Relaxed point defects in HfMo2O8 (P-31c)

Each is one defect in a periodic cell, named by the atoms that it adds and removes. Nearby atoms may have rearranged, and its site needn't be the most stable one. Unless it was free, the lattice is the bulk crystal's, which may come from another functional.

One O vacancy (Hf6Mo12O47, net moment 2 μB), relaxed in r2SCAN+U:
65
Lattice="5.0513 8.7491 0 5.0513 -8.7491 0 0 0 -12.0616" pbc="T T T"
Hf 4.981 2.908 -11.708
O 5.937 -4.401 -11.17
O 0.882 1.473 -11.166
O 5.949 -1.482 -11.149
O 0.898 -1.449 -11.144
O 3.408 -3.02 -10.944
O 8.459 0.087 -10.941
O 5.908 1.406 -10.643
O 5.907 4.41 -10.643
Mo 6.563 -5.839 -10.353
O 3.296 2.907 -10.427
Mo 1.734 -2.809 -10.323
Mo 6.784 -0.125 -10.323
O 8.405 -2.587 -9.513
O 3.372 -0.348 -9.51
O 5.931 -5.834 -8.728
O 1.742 -2.596 -8.644
O 6.788 -0.341 -8.644
Mo 3.465 -0.069 -7.825
Mo 3.457 5.891 -7.829
Mo 3.844 -5.836 -7.737
O 4.315 1.48 -7.59
O 4.316 4.347 -7.591
O 7.016 2.91 -7.491
O 4.274 -4.171 -7.184
O 9.324 1.241 -7.208
O 6.873 -2.973 -7.119
O 1.824 0.042 -7.129
O 4.378 -1.36 -7
O 4.372 7.188 -7.015
Hf 5.334 2.914 -6.48
Hf 5.196 -2.897 -5.887
Hf 0.143 -0.026 -5.902
O 6.014 1.406 -5.229
O 3.547 2.915 -5.229
O 6.019 4.418 -5.23
O 6.071 -4.408 -4.804
O 1.018 1.488 -4.824
O 3.521 -2.959 -4.672
O 1.041 -1.475 -4.707
O 6.1 -1.448 -4.695
O 8.573 0.043 -4.685
Mo 2.009 2.911 -4.357
Mo 1.771 -3.051 -4.285
Mo 6.825 0.132 -4.285
O 7.98 2.911 -3.478
O 3.611 0.372 -3.434
O 3.613 5.44 -3.43
O 2.236 2.901 -2.659
O 6.64 0.394 -2.608
O 6.628 5.441 -2.608
Mo 3.33 0.155 -1.776
Mo 8.168 2.908 -1.788
Mo 3.33 5.662 -1.774
O 6.617 -2.969 -1.483
O 1.567 0.039 -1.478
O 4.078 -4.409 -1.308
O 9.107 -1.514 -1.285
O 4.054 -1.418 -1.287
O 9.132 1.476 -1.307
O 6.602 2.91 -0.912
O 4.061 1.453 -0.785
O 4.057 4.363 -0.781
Hf 4.976 -2.896 -0.232
Hf 10.027 -0.036 -0.229
